Relaxed structures: BiITe on MoS2

In the stack, the two sheets are strained by up to about 3% to share a cell.

The stack (Bi7I7Mo13S26Te7), relaxed in r2SCAN+rVV10:
60
Lattice="11.4843 0 0 -5.7422 9.9457 0 0 0 24.4448" pbc="T T F"
S 6.627 0.255 7.004
S 3.533 1.02 7.004
S 0.441 1.786 7.004
S 8.834 2.55 7.004
S 5.742 3.315 7.003
S 2.65 4.08 7.004
S -0.44 4.845 7.002
S 7.95 5.611 7.004
S 4.859 6.376 7.004
S 1.766 7.142 7.003
S -1.326 7.904 7.004
S -4.416 8.672 7.003
S 3.975 9.434 7.003
Mo -0.001 0 8.554
Mo 8.394 0.765 8.557
Mo 5.301 1.529 8.554
Mo 2.208 2.295 8.559
Mo -0.884 3.06 8.556
Mo 7.509 3.826 8.555
Mo 4.416 4.591 8.555
Mo 1.327 5.356 8.554
Mo -1.767 6.119 8.556
Mo 6.626 6.886 8.557
Mo 3.533 7.649 8.556
Mo 0.44 8.417 8.556
Mo -2.649 9.181 8.555
S 6.628 0.257 10.111
S 3.535 1.02 10.112
S 0.436 1.784 10.11
S 8.833 2.552 10.113
S 5.74 3.314 10.094
S 2.651 4.08 10.113
S -0.434 4.846 10.101
S 7.95 5.61 10.114
S 4.86 6.375 10.113
S 1.762 7.145 10.107
S -1.328 7.9 10.11
S -4.416 8.677 10.102
S 3.978 9.43 10.106
Te 9.332 0.648 13.648
Te 1.953 2.065 13.647
Te 2.774 6.325 13.648
Te -0.51 9.169 13.647
Te 6.056 3.487 13.657
Te -1.336 4.907 13.652
Te 6.871 7.742 13.651
Bi 0.309 0.17 15.368
Bi 4.412 1.591 15.369
Bi 8.513 3.012 15.371
Bi 1.131 4.432 15.368
Bi 5.233 5.853 15.371
Bi -2.152 7.273 15.37
Bi 1.951 8.696 15.368
I 6.873 1.116 17.449
I -0.509 2.537 17.448
I 3.59 3.958 17.449
I 0.31 6.801 17.448
I 4.412 8.222 17.449
I -2.972 9.643 17.448
I 7.693 5.381 17.45
